Relaxed structures from a DFT study of an adatom of C on free-standing monolayer 2H-MoS2

They can include metastable forms and reference structures, such as a clean host or a free molecule. Learned potentials proposed many of the starting structures, and made any amorphous part.

A slab (CMo36S72, charge -2), relaxed in r2SCAN+rVV10:
109
Lattice="19.0338 0 0 -9.5169 16.4837 0 0 0 19" pbc="T T F"
S 15.828 1.833 7.405
S 0.019 1.929 7.36
S -1.593 4.619 7.44
S 7.876 15.531 7.392
S 3.192 1.79 7.543
S 9.5 1.823 7.543
S 12.664 1.826 7.497
S 1.61 4.61 7.479
S 4.764 4.569 7.543
S 7.924 4.574 7.548
S 11.091 4.579 7.522
S 14.262 4.588 7.476
S -3.173 7.349 7.495
S 3.187 7.348 7.531
S 9.513 7.333 7.547
S 12.689 7.331 7.518
S 0.009 7.356 7.498
S -4.756 10.087 7.539
S -1.584 10.092 7.528
S 1.596 10.091 7.539
S 11.112 10.084 7.543
S -0.006 12.828 7.546
S 3.183 12.82 7.542
S -7.863 15.513 7.519
S 4.699 15.545 7.452
S 1.562 15.561 7.532
S 6.338 1.815 7.565
S 6.343 7.335 7.554
S 4.779 10.104 7.564
S 7.928 10.093 7.574
S -6.374 12.835 7.607
S -3.185 12.83 7.564
S -4.782 15.563 7.6
S -1.607 15.567 7.566
S 6.456 12.879 7.66
S 9.467 12.895 7.703
Mo 9.489 16.445 8.813
Mo 17.427 2.755 8.947
Mo 6.311 16.443 8.91
Mo 14.279 2.744 9.011
Mo 1.591 2.764 9.01
Mo -3.172 5.499 9.024
Mo -0.004 5.504 9.023
Mo 12.685 -0.001 9.058
Mo 4.752 2.738 9.106
Mo 7.926 2.744 9.108
Mo 11.103 2.745 9.074
Mo 3.167 5.506 9.073
Mo 6.341 5.494 9.101
Mo 9.519 5.492 9.092
Mo 12.698 5.489 9.06
Mo -4.749 8.236 9.072
Mo -1.584 8.245 9.062
Mo 1.585 8.249 9.078
Mo 7.931 8.244 9.11
Mo 11.12 8.238 9.092
Mo 4.753 8.256 9.106
Mo 9.54 10.938 9.127
Mo -6.333 10.969 9.118
Mo -3.165 10.986 9.1
Mo 0.001 10.992 9.093
Mo 3.175 10.998 9.107
Mo 6.351 10.981 9.149
Mo -4.757 13.721 9.143
Mo -1.588 13.733 9.116
Mo 1.587 13.736 9.096
Mo 4.751 13.773 9.086
Mo -3.18 16.48 9.136
Mo -0.003 16.48 9.105
Mo -7.896 13.777 9.206
Mo -6.379 16.462 9.16
Mo 7.931 14.028 9.263
S -0.04 1.793 10.444
S 15.907 1.757 10.511
S -1.59 4.546 10.549
S 12.72 1.837 10.6
S 3.12 1.865 10.641
S 1.557 4.571 10.59
S 4.739 4.585 10.645
S 11.122 4.575 10.629
S 14.303 4.555 10.59
S -3.161 7.302 10.609
S -0.008 7.308 10.61
S 3.158 7.326 10.642
S 9.53 7.319 10.649
S 12.71 7.305 10.629
S -1.578 10.056 10.641
S 1.581 10.07 10.648
S 1.608 15.573 10.645
S 4.823 15.604 10.608
S 6.337 1.84 10.675
S 9.531 1.835 10.651
S 7.933 4.582 10.654
S 6.339 7.325 10.659
S -4.736 10.043 10.653
S 11.129 10.04 10.679
S 4.744 10.079 10.682
S 7.938 10.063 10.682
S 9.526 12.74 10.707
S -6.314 12.771 10.703
S -3.157 12.802 10.678
S 0.01 12.817 10.657
S 3.183 12.843 10.651
S 6.337 12.872 10.686
S -4.758 15.559 10.703
S -1.576 15.564 10.674
C 9.612 15.616 10.659
S -7.731 15.435 11.085
S 8.322 15.195 11.64

A slab (CMo36S72, charge -2, net moment 2 μB), relaxed in r2SCAN+rVV10:
109
Lattice="19.0338 0 0 -9.5169 16.4837 0 0 0 19" pbc="T T F"
S 3.196 1.836 7.659
S 6.375 1.816 7.709
S -0.01 1.905 7.686
S -1.607 4.581 7.741
S 1.587 4.633 7.662
S 4.778 4.587 7.673
S 7.961 4.568 7.716
S 6.357 7.326 7.698
S 9.54 7.316 7.732
S -0.017 7.35 7.709
S 3.17 7.351 7.683
S -1.603 10.088 7.744
S 1.571 10.092 7.719
S 4.747 10.078 7.707
S 7.939 10.071 7.727
S -7.91 15.542 7.737
S -4.727 15.551 7.708
S -1.569 15.564 7.748
S 9.552 1.818 7.752
S 12.725 1.813 7.8
S 15.874 1.765 7.834
S 14.291 4.545 7.784
S 11.132 4.558 7.759
S -3.185 7.328 7.753
S 12.702 7.314 7.761
S -4.772 10.083 7.766
S 11.114 10.072 7.758
S -6.384 12.837 7.79
S -3.187 12.823 7.759
S -0.004 12.831 7.75
S 3.173 12.838 7.759
S 6.322 12.821 7.75
S 9.502 12.817 7.782
S 1.612 15.57 7.776
S 4.803 15.574 7.828
S 7.974 15.57 7.935
Mo 1.609 2.812 9.202
Mo 4.775 2.758 9.225
Mo 3.185 5.515 9.224
Mo 6.352 5.49 9.245
Mo 4.755 8.238 9.246
Mo -6.307 16.48 9.21
Mo 0.138 0.124 9.275
Mo 7.943 2.741 9.277
Mo 11.119 2.738 9.325
Mo -1.564 2.766 9.319
Mo -3.163 5.503 9.314
Mo 0.007 5.518 9.255
Mo 9.53 5.486 9.287
Mo 12.701 5.484 9.321
Mo -4.758 8.245 9.315
Mo 7.935 8.229 9.268
Mo 11.109 8.232 9.303
Mo -1.589 8.252 9.29
Mo 1.585 8.251 9.256
Mo -3.18 10.994 9.311
Mo -0.006 10.994 9.292
Mo 3.162 10.982 9.28
Mo 6.328 10.963 9.275
Mo 9.513 10.963 9.305
Mo 12.68 10.995 9.326
Mo -4.771 13.75 9.308
Mo -1.591 13.738 9.307
Mo 1.58 13.731 9.316
Mo 4.754 13.716 9.338
Mo -3.167 16.481 9.283
Mo 0.006 16.479 9.314
Mo 14.299 2.729 9.361
Mo 7.891 13.644 9.356
Mo 11.046 13.752 9.354
Mo 6.349 16.434 9.446
Mo 3.183 16.471 9.358
S 3.181 1.845 10.761
S 6.332 1.845 10.812
S 0.084 1.933 10.813
S -1.552 4.612 10.85
S 1.612 4.607 10.785
S 4.758 4.58 10.783
S 7.923 4.579 10.821
S 0.016 7.333 10.821
S 3.176 7.324 10.797
S 6.336 7.311 10.804
S 9.509 7.315 10.838
S 4.744 10.04 10.821
S 7.914 10.038 10.835
S 1.582 10.06 10.83
S -4.793 15.588 10.841
S 9.509 1.832 10.859
S 12.693 1.83 10.903
S 15.911 1.837 10.922
S 11.101 4.578 10.865
S 14.294 4.585 10.885
S -3.161 7.338 10.861
S 12.691 7.324 10.866
S -4.76 10.079 10.872
S -1.583 10.076 10.852
S 11.095 10.056 10.866
S 6.301 12.724 10.88
S -3.185 12.83 10.861
S -0.011 12.812 10.86
S 3.154 12.789 10.865
S 9.491 12.758 10.899
S -6.364 12.85 10.874
S 4.716 15.526 10.941
S -1.599 15.573 10.857
S 1.568 15.553 10.883
S -8.241 15.57 11.116
S 7.686 15.254 11.292
C 9.14 16.105 11.341

A slab (CMo36S72), relaxed in r2SCAN+rVV10:
109
Lattice="19.0338 0 0 -9.5169 16.4837 0 0 0 19" pbc="T T F"
S 3.168 1.836 7.446
S -0.017 1.853 7.447
S 7.925 10.075 7.446
S 11.108 10.068 7.441
S -6.33 12.812 7.433
S 6.317 12.825 7.447
S 9.535 12.811 7.41
S -7.914 15.558 7.41
S -4.751 15.566 7.441
S 7.887 15.593 7.429
S 6.346 1.832 7.452
S 9.522 1.831 7.464
S 12.702 1.824 7.485
S -1.588 4.575 7.476
S 1.584 4.58 7.461
S 4.756 4.581 7.454
S 7.93 4.579 7.455
S 11.105 4.575 7.463
S 14.281 4.573 7.477
S -3.168 7.32 7.466
S 0.003 7.324 7.464
S 3.173 7.326 7.461
S 6.342 7.327 7.454
S 9.517 7.325 7.451
S 12.693 7.322 7.457
S -4.75 10.067 7.451
S -1.579 10.07 7.46
S 1.589 10.072 7.464
S 4.756 10.075 7.461
S -3.162 12.817 7.451
S 0.007 12.82 7.466
S 3.174 12.824 7.477
S -1.581 15.567 7.458
S 1.594 15.566 7.478
S 15.866 1.79 7.551
S 4.797 15.585 7.552
Mo 6.343 -0.001 9.006
Mo 9.513 0 9.021
Mo 1.581 2.74 9.008
Mo 4.756 2.745 9.005
Mo 7.928 2.748 9.012
Mo 11.101 2.748 9.026
Mo -1.575 2.756 9.048
Mo 14.272 2.762 9.048
Mo -3.17 5.498 9.031
Mo 0.004 5.496 9.023
Mo 3.172 5.492 9.015
Mo 6.344 5.495 9.01
Mo 9.515 5.496 9.012
Mo 12.687 5.498 9.021
Mo -4.757 8.242 9.014
Mo -1.583 8.241 9.019
Mo 1.589 8.24 9.019
Mo 4.76 8.243 9.015
Mo 7.931 8.245 9.005
Mo 11.103 8.244 9.006
Mo -6.341 10.988 8.997
Mo -3.169 10.987 9.01
Mo 0.002 10.987 9.02
Mo 3.173 10.985 9.023
Mo 6.349 10.997 9.008
Mo 9.521 10.993 8.988
Mo -7.923 13.732 8.976
Mo -4.755 13.734 8.998
Mo -1.585 13.735 9.014
Mo 1.585 13.732 9.031
Mo 4.756 13.723 9.049
Mo 7.948 13.741 8.954
Mo -6.346 16.479 8.988
Mo 3.158 16.48 9.048
Mo 9.521 16.466 8.954
Mo 6.39 16.458 9.172
C 8.115 15.461 10.16
S -6.349 12.823 10.546
S 9.515 12.839 10.535
S -7.947 15.56 10.535
S 0.005 1.783 10.564
S 3.17 1.819 10.555
S 6.339 1.829 10.563
S 9.507 1.834 10.575
S 12.675 1.84 10.6
S 15.857 1.921 10.619
S -1.573 4.595 10.592
S 1.59 4.567 10.572
S 4.759 4.574 10.566
S 7.928 4.581 10.567
S 11.096 4.586 10.575
S 14.269 4.604 10.591
S -3.172 7.335 10.578
S 0.005 7.328 10.577
S 3.177 7.323 10.572
S 6.349 7.328 10.566
S 9.516 7.333 10.563
S 12.684 7.336 10.569
S -4.761 10.078 10.563
S -1.587 10.074 10.573
S 1.587 10.068 10.577
S 4.771 10.076 10.572
S 7.941 10.082 10.555
S 11.101 10.083 10.554
S -3.177 12.821 10.563
S -0.007 12.816 10.578
S 3.165 12.801 10.593
S 6.389 12.841 10.565
S 4.68 15.527 10.62
S -4.768 15.565 10.554
S -1.597 15.567 10.569
S 1.562 15.562 10.592
S 7.402 15.873 11.59

A slab (CMo36S72), relaxed in HSE06:
109
Lattice="18.902 0 0 -9.451 16.3696 0 0 0 19" pbc="T T F"
S 11.031 9.998 7.449
S -6.286 12.723 7.441
S 9.469 12.723 7.422
S -7.859 15.449 7.422
S -4.718 15.459 7.45
S 7.829 15.487 7.448
S -0.018 1.838 7.46
S 3.146 1.823 7.456
S 6.302 1.82 7.46
S 9.456 1.818 7.471
S 12.614 1.812 7.493
S -1.576 4.543 7.486
S 1.573 4.547 7.471
S 4.723 4.549 7.463
S 7.875 4.547 7.463
S 11.029 4.543 7.471
S 14.182 4.541 7.486
S -3.145 7.269 7.474
S 0.003 7.272 7.473
S 3.151 7.275 7.47
S 6.298 7.276 7.463
S 9.451 7.274 7.459
S 12.605 7.271 7.465
S -4.716 9.997 7.458
S -1.568 9.999 7.468
S 1.579 10.002 7.473
S 4.724 10.006 7.471
S 7.87 10.005 7.455
S -3.14 12.728 7.458
S 0.008 12.731 7.474
S 3.154 12.735 7.486
S 6.275 12.738 7.46
S -1.57 15.459 7.465
S 1.583 15.459 7.486
S 15.757 1.778 7.561
S 4.764 15.476 7.561
Mo 6.299 -0.001 9.005
Mo 9.447 0 9.021
Mo 1.571 2.72 9.011
Mo 4.724 2.726 9.006
Mo 7.874 2.729 9.011
Mo 11.025 2.729 9.026
Mo 14.172 2.742 9.049
Mo -3.147 5.46 9.031
Mo 0.004 5.457 9.024
Mo 3.151 5.454 9.016
Mo 6.3 5.457 9.01
Mo 9.45 5.458 9.011
Mo 12.6 5.46 9.02
Mo -4.723 8.184 9.013
Mo -1.572 8.184 9.019
Mo 1.578 8.183 9.02
Mo 4.728 8.186 9.016
Mo 7.876 8.187 9.005
Mo 11.027 8.187 9.005
Mo -6.296 10.911 8.997
Mo -3.147 10.911 9.009
Mo 0.002 10.91 9.02
Mo 3.151 10.909 9.024
Mo 6.306 10.921 9.01
Mo 9.455 10.916 8.989
Mo -7.867 13.636 8.978
Mo -4.721 13.638 8.997
Mo -1.574 13.64 9.013
Mo 1.574 13.637 9.031
Mo 7.894 13.647 8.961
Mo -6.301 16.364 8.99
Mo 3.136 16.366 9.049
Mo 9.455 16.35 8.961
Mo -1.566 2.738 9.051
Mo 4.722 13.628 9.051
Mo 6.342 16.346 9.173
C 8.059 15.354 10.163
S 3.15 1.806 10.549
S 7.887 10.011 10.548
S 11.025 10.012 10.545
S -6.303 12.733 10.538
S 9.453 12.747 10.529
S -7.888 15.45 10.53
S -4.733 15.456 10.546
S 0.006 1.771 10.56
S 6.295 1.816 10.555
S 9.441 1.821 10.566
S 12.586 1.828 10.593
S 15.747 1.911 10.614
S 1.58 4.535 10.565
S 4.727 4.542 10.558
S 7.873 4.549 10.558
S -1.563 4.565 10.586
S 11.019 4.554 10.566
S 14.169 4.572 10.583
S -3.15 7.284 10.569
S 0.005 7.278 10.569
S 3.155 7.273 10.565
S 6.306 7.277 10.558
S 9.451 7.281 10.554
S 12.597 7.285 10.56
S -4.727 10.008 10.554
S -1.577 10.004 10.564
S 1.576 9.998 10.569
S 4.738 10.006 10.564
S -3.155 12.731 10.555
S -0.008 12.727 10.57
S 3.141 12.712 10.586
S 6.345 12.751 10.56
S 4.644 15.418 10.614
S -1.586 15.459 10.561
S 1.55 15.454 10.584
S 7.332 15.773 11.578

A slab (CMo36S72, charge +2), relaxed in HSE06:
109
Lattice="18.902 0 0 -9.451 16.3696 0 0 0 19" pbc="T T F"
S 0 1.841 7.765
S 3.159 1.822 7.811
S 6.307 1.816 7.814
S 9.451 1.815 7.813
S 12.596 1.816 7.814
S 15.743 1.822 7.811
S -1.581 4.523 7.828
S 1.581 4.523 7.828
S 7.877 4.546 7.809
S 11.025 4.546 7.809
S 4.728 4.551 7.814
S 14.174 4.551 7.814
S -3.15 7.268 7.823
S 0 7.257 7.83
S 3.15 7.268 7.823
S 6.299 7.275 7.813
S 9.451 7.273 7.809
S 12.603 7.275 7.813
S -4.73 10.005 7.824
S -1.577 10 7.827
S 1.578 10 7.827
S 4.73 10.005 7.824
S 7.873 9.997 7.814
S 11.03 9.997 7.814
S -6.323 12.736 7.828
S -3.164 12.738 7.83
S 0 12.733 7.827
S 3.165 12.738 7.83
S 6.323 12.736 7.828
S 9.451 12.72 7.812
S -7.855 15.446 7.765
S 7.855 15.446 7.765
S -4.742 15.474 7.827
S -1.58 15.461 7.823
S 1.58 15.461 7.823
S 4.742 15.474 7.827
Mo -9.451 16.368 9.197
Mo 3.126 0.033 9.37
Mo 6.294 0.005 9.372
Mo 9.451 0.002 9.369
Mo 12.608 0.005 9.372
Mo 15.776 0.033 9.37
Mo 1.594 2.687 9.37
Mo 4.736 2.733 9.364
Mo 7.879 2.729 9.361
Mo 11.024 2.729 9.361
Mo 14.166 2.733 9.364
Mo 17.308 2.687 9.37
Mo 0 5.427 9.375
Mo 3.154 5.446 9.372
Mo 15.749 5.446 9.372
Mo 6.305 5.456 9.362
Mo 9.451 5.455 9.358
Mo 12.598 5.456 9.361
Mo -1.576 8.175 9.373
Mo 1.577 8.175 9.373
Mo 4.729 8.181 9.369
Mo 7.877 8.179 9.362
Mo 11.026 8.179 9.362
Mo 14.173 8.181 9.369
Mo -3.157 10.914 9.373
Mo 0 10.911 9.373
Mo 3.158 10.914 9.373
Mo 6.311 10.913 9.373
Mo 9.451 10.899 9.365
Mo 12.592 10.913 9.373
Mo -1.581 13.645 9.373
Mo 1.581 13.645 9.373
Mo 7.919 13.643 9.37
Mo 10.984 13.643 9.37
Mo -4.749 13.653 9.375
Mo 4.75 13.653 9.375
S 3.184 1.836 10.926
S 6.311 1.825 10.916
S 9.451 1.822 10.914
S 12.591 1.825 10.916
S 15.718 1.836 10.926
S -1.578 4.52 10.917
S 1.578 4.52 10.917
S 7.88 4.547 10.91
S 11.022 4.547 10.91
S 4.738 4.55 10.916
S 14.164 4.55 10.916
S -3.153 7.268 10.919
S 0 7.259 10.918
S 3.154 7.268 10.919
S 6.305 7.271 10.914
S 9.451 7.269 10.911
S 12.597 7.271 10.914
S -4.731 10.002 10.919
S -1.578 10 10.92
S 1.578 10 10.92
S 4.732 10.001 10.919
S 7.878 9.989 10.917
S 11.024 9.989 10.917
S -6.324 12.74 10.917
S -3.162 12.737 10.919
S 0 12.733 10.919
S 3.163 12.737 10.918
S 6.324 12.74 10.917
S 9.451 12.691 10.926
S -4.746 15.473 10.917
S -1.578 15.464 10.919
S 1.578 15.464 10.919
S 4.746 15.473 10.917
S 0 1.787 11.065
S -7.901 15.473 11.065
S 7.902 15.473 11.065
C 0 -0.002 11.235

A slab (CMo36S72, charge +1, net moment 1 μB), relaxed in HSE06:
109
Lattice="18.902 0 0 -9.451 16.3696 0 0 0 19" pbc="T T F"
S 0.005 1.908 7.805
S -7.796 15.419 7.805
S 7.761 15.394 7.772
S 3.163 1.826 7.933
S 6.306 1.816 7.944
S 9.447 1.816 7.947
S 12.587 1.822 7.937
S 15.734 1.843 7.913
S -1.58 4.542 7.942
S 1.581 4.543 7.942
S 7.875 4.546 7.947
S 11.023 4.549 7.945
S 4.726 4.553 7.944
S 14.173 4.561 7.941
S 6.297 7.273 7.947
S 9.452 7.272 7.945
S 12.604 7.277 7.949
S 4.722 9.998 7.949
S 7.871 9.99 7.937
S 11.036 9.993 7.94
S -6.308 12.73 7.942
S 3.152 12.733 7.949
S 6.302 12.711 7.922
S 9.463 12.704 7.912
S -4.726 15.467 7.942
S 1.568 15.46 7.949
S 4.709 15.471 7.922
S -3.15 7.274 7.957
S -0.001 7.269 7.957
S 3.148 7.272 7.955
S -4.726 10.005 7.956
S -1.577 10.002 7.959
S 1.574 10.001 7.957
S -3.156 12.734 7.957
S -0.002 12.731 7.957
S -1.579 15.459 7.955
Mo 9.423 16.353 9.071
Mo 15.755 0.038 9.435
Mo 7.911 13.625 9.435
Mo 3.132 0.014 9.472
Mo 6.293 0.003 9.498
Mo 9.449 0.001 9.5
Mo 12.602 0.004 9.488
Mo 1.578 2.705 9.472
Mo 4.732 2.732 9.487
Mo 7.875 2.728 9.496
Mo 11.022 2.73 9.493
Mo 14.167 2.736 9.479
Mo 17.326 2.697 9.468
Mo 0 5.436 9.494
Mo 3.149 5.448 9.498
Mo 15.752 5.448 9.499
Mo 6.301 5.456 9.496
Mo 9.45 5.456 9.495
Mo 12.599 5.458 9.495
Mo -1.576 8.179 9.505
Mo 1.575 8.179 9.504
Mo 4.726 8.182 9.5
Mo 7.875 8.18 9.492
Mo 11.026 8.182 9.495
Mo 14.175 8.183 9.503
Mo -3.155 10.915 9.505
Mo 0 10.913 9.505
Mo 3.155 10.914 9.499
Mo 6.305 10.911 9.488
Mo 9.453 10.9 9.479
Mo 12.594 10.918 9.498
Mo -1.58 13.643 9.504
Mo 1.578 13.644 9.499
Mo -4.743 13.651 9.494
Mo 4.745 13.652 9.478
Mo 10.999 13.656 9.468
S 3.16 1.824 11.023
S 6.3 1.822 11.044
S 9.45 1.821 11.046
S 12.6 1.822 11.036
S 15.736 1.823 11.012
S -1.57 4.508 11.035
S 1.571 4.518 11.035
S 4.728 4.544 11.044
S 7.876 4.547 11.044
S 11.024 4.547 11.043
S 14.171 4.544 11.041
S -3.151 7.267 11.05
S 0 7.259 11.047
S 3.15 7.268 11.049
S 6.302 7.273 11.045
S 9.45 7.273 11.043
S 12.598 7.273 11.047
S -4.733 10.007 11.05
S 1.579 10.003 11.05
S 4.732 10.007 11.044
S 7.878 10 11.036
S 11.021 10 11.041
S -3.165 12.74 11.047
S 0.002 12.735 11.05
S 3.17 12.743 11.037
S 9.447 12.716 11.012
S -6.331 12.755 11.034
S 6.332 12.753 11.013
S -4.753 15.471 11.035
S -1.581 15.463 11.049
S 1.582 15.464 11.044
S 4.76 15.477 11.013
C 0.079 0.045 11.087
S -1.577 10.002 11.053
S 7.963 15.51 11.051
S 0.012 1.811 11.228
S -7.875 15.474 11.227

A slab (CMo36S72, charge +1, net moment 1 μB), relaxed in HSE06:
109
Lattice="18.902 0 0 -9.451 16.3696 0 0 0 19" pbc="T T F"
S 0.005 1.909 7.803
S -7.796 15.42 7.804
S 7.761 15.393 7.77
S 3.163 1.825 7.932
S 6.306 1.816 7.943
S 9.447 1.816 7.946
S 12.587 1.822 7.935
S 15.733 1.843 7.91
S -1.581 4.542 7.94
S 1.581 4.543 7.94
S 7.875 4.546 7.945
S 11.023 4.549 7.944
S 4.726 4.553 7.942
S 14.172 4.561 7.939
S 6.297 7.273 7.946
S 9.452 7.272 7.944
S 12.604 7.277 7.947
S 4.722 9.998 7.947
S 7.871 9.99 7.936
S 11.036 9.993 7.939
S -6.308 12.73 7.941
S 3.152 12.733 7.947
S 6.302 12.711 7.921
S 9.463 12.705 7.912
S -4.726 15.467 7.941
S 1.568 15.46 7.947
S 4.708 15.471 7.921
S -3.15 7.274 7.955
S -0.001 7.269 7.955
S 3.148 7.272 7.953
S -4.726 10.005 7.955
S -1.577 10.002 7.958
S 1.573 10.001 7.955
S -3.156 12.734 7.956
S -0.003 12.731 7.955
S -1.579 15.459 7.953
Mo 9.422 16.354 9.069
Mo 15.755 0.039 9.433
Mo 7.911 13.625 9.434
Mo 3.132 0.013 9.472
Mo 6.293 0.003 9.497
Mo 9.449 0.001 9.499
Mo 12.602 0.004 9.486
Mo 1.579 2.705 9.47
Mo 4.732 2.732 9.486
Mo 7.875 2.728 9.494
Mo 11.022 2.73 9.491
Mo 14.166 2.736 9.477
Mo 17.325 2.697 9.465
Mo 0 5.436 9.492
Mo 3.149 5.448 9.497
Mo 15.752 5.448 9.497
Mo 6.301 5.456 9.494
Mo 9.45 5.456 9.493
Mo 12.599 5.458 9.493
Mo -1.576 8.179 9.504
Mo 1.575 8.18 9.502
Mo 4.726 8.182 9.499
Mo 7.875 8.18 9.491
Mo 11.026 8.182 9.494
Mo 14.175 8.184 9.502
Mo -3.155 10.915 9.504
Mo 0 10.913 9.504
Mo 3.155 10.914 9.497
Mo 6.305 10.911 9.487
Mo 9.453 10.901 9.478
Mo 12.594 10.918 9.497
Mo -1.58 13.643 9.503
Mo 1.578 13.644 9.498
Mo -4.743 13.651 9.493
Mo 4.745 13.652 9.477
Mo 10.999 13.656 9.467
S 3.159 1.824 11.022
S 6.3 1.822 11.043
S 9.45 1.821 11.044
S 12.599 1.822 11.034
S 15.736 1.823 11.01
S -1.57 4.508 11.033
S 1.571 4.518 11.033
S 4.728 4.544 11.043
S 7.876 4.547 11.043
S 11.024 4.547 11.042
S 14.171 4.544 11.04
S -3.151 7.266 11.048
S 0 7.259 11.046
S 3.15 7.268 11.047
S 6.302 7.273 11.044
S 9.45 7.273 11.042
S 12.598 7.273 11.046
S -4.733 10.007 11.048
S 1.579 10.003 11.048
S 4.732 10.007 11.043
S 7.878 10 11.034
S 11.021 10 11.04
S -3.164 12.74 11.046
S 0.002 12.735 11.049
S 3.17 12.743 11.036
S 9.447 12.717 11.011
S -6.331 12.755 11.033
S 6.332 12.753 11.012
S -4.753 15.471 11.034
S -1.581 15.463 11.048
S 1.582 15.464 11.043
S 4.76 15.477 11.012
S 7.963 15.51 11.05
C 0.081 0.042 11.086
S -1.577 10.002 11.051
S 0.012 1.809 11.222
S -7.874 15.472 11.23

A slab (CMo36S72, net moment 2 μB), relaxed in HSE06:
109
Lattice="18.902 0 0 -9.451 16.3696 0 0 0 19" pbc="T T F"
S 0 2.007 7.8
S -7.711 15.364 7.799
S 7.711 15.364 7.798
S 3.18 1.834 7.981
S 6.317 1.816 8.019
S 9.451 1.814 8.034
S 12.586 1.816 8.019
S 15.723 1.834 7.981
S 7.878 4.547 8.033
S 11.024 4.547 8.033
S -1.589 4.573 7.998
S 1.589 4.573 7.997
S 4.732 4.56 8.019
S 14.17 4.56 8.02
S -3.15 7.281 8.036
S 0 7.282 8.033
S 3.151 7.281 8.036
S 6.298 7.275 8.034
S 9.451 7.27 8.032
S 12.605 7.275 8.034
S -4.719 9.998 8.035
S -1.573 10.003 8.042
S 1.573 10.003 8.042
S 4.719 9.998 8.035
S 7.867 9.988 8.018
S 11.036 9.988 8.018
S -6.284 12.704 7.995
S -3.142 12.726 8.031
S 0 12.728 8.041
S 3.143 12.726 8.031
S 6.284 12.704 7.995
S 9.451 12.697 7.979
S -4.694 15.457 7.996
S -1.568 15.455 8.035
S 1.569 15.455 8.035
S 4.695 15.457 7.996
Mo -9.451 16.367 8.917
Mo 3.15 0.007 9.501
Mo 15.753 0.007 9.501
Mo 1.583 2.721 9.502
Mo 17.32 2.721 9.502
Mo 7.885 13.636 9.5
Mo 11.018 13.636 9.5
Mo 4.734 2.731 9.552
Mo 7.878 2.726 9.578
Mo 11.025 2.726 9.578
Mo 14.169 2.731 9.552
Mo 0 5.444 9.558
Mo -3.149 5.453 9.572
Mo 3.149 5.453 9.571
Mo 6.301 5.456 9.578
Mo 9.451 5.455 9.581
Mo 12.601 5.456 9.579
Mo -4.725 8.183 9.586
Mo -1.575 8.182 9.586
Mo 1.575 8.182 9.586
Mo 4.726 8.183 9.586
Mo 7.875 8.182 9.577
Mo 11.027 8.182 9.578
Mo -6.301 10.913 9.57
Mo -3.151 10.912 9.585
Mo 0 10.911 9.591
Mo 3.152 10.912 9.585
Mo 6.302 10.913 9.57
Mo 9.451 10.902 9.55
Mo -4.734 13.645 9.556
Mo -1.576 13.64 9.585
Mo 1.577 13.64 9.585
Mo 4.735 13.645 9.556
Mo -3.152 16.367 9.571
Mo 0 16.368 9.586
Mo 3.152 16.367 9.571
C 0 -0.001 10.956
S 3.143 1.812 11.06
S 6.292 1.818 11.116
S 9.451 1.819 11.13
S 12.61 1.818 11.117
S 15.759 1.812 11.06
S -1.566 4.505 11.094
S 1.566 4.505 11.093
S 4.723 4.537 11.117
S 7.875 4.545 11.128
S 11.028 4.545 11.128
S 14.18 4.537 11.117
S -3.148 7.265 11.13
S 0 7.253 11.124
S 3.149 7.265 11.13
S 6.303 7.273 11.13
S 9.451 7.276 11.127
S 12.6 7.273 11.13
S -4.732 10.009 11.129
S -1.577 10.001 11.136
S 1.578 10.001 11.136
S 4.733 10.008 11.129
S 7.882 10.009 11.115
S 11.021 10.009 11.115
S -3.168 12.74 11.123
S 0 12.733 11.136
S 3.168 12.74 11.123
S 9.451 12.739 11.059
S -6.331 12.758 11.091
S 6.331 12.758 11.091
S -4.765 15.47 11.092
S -1.584 15.461 11.129
S 1.584 15.461 11.129
S 4.765 15.47 11.092
S 0 1.768 11.202
S -7.918 15.483 11.2
S 7.919 15.482 11.2
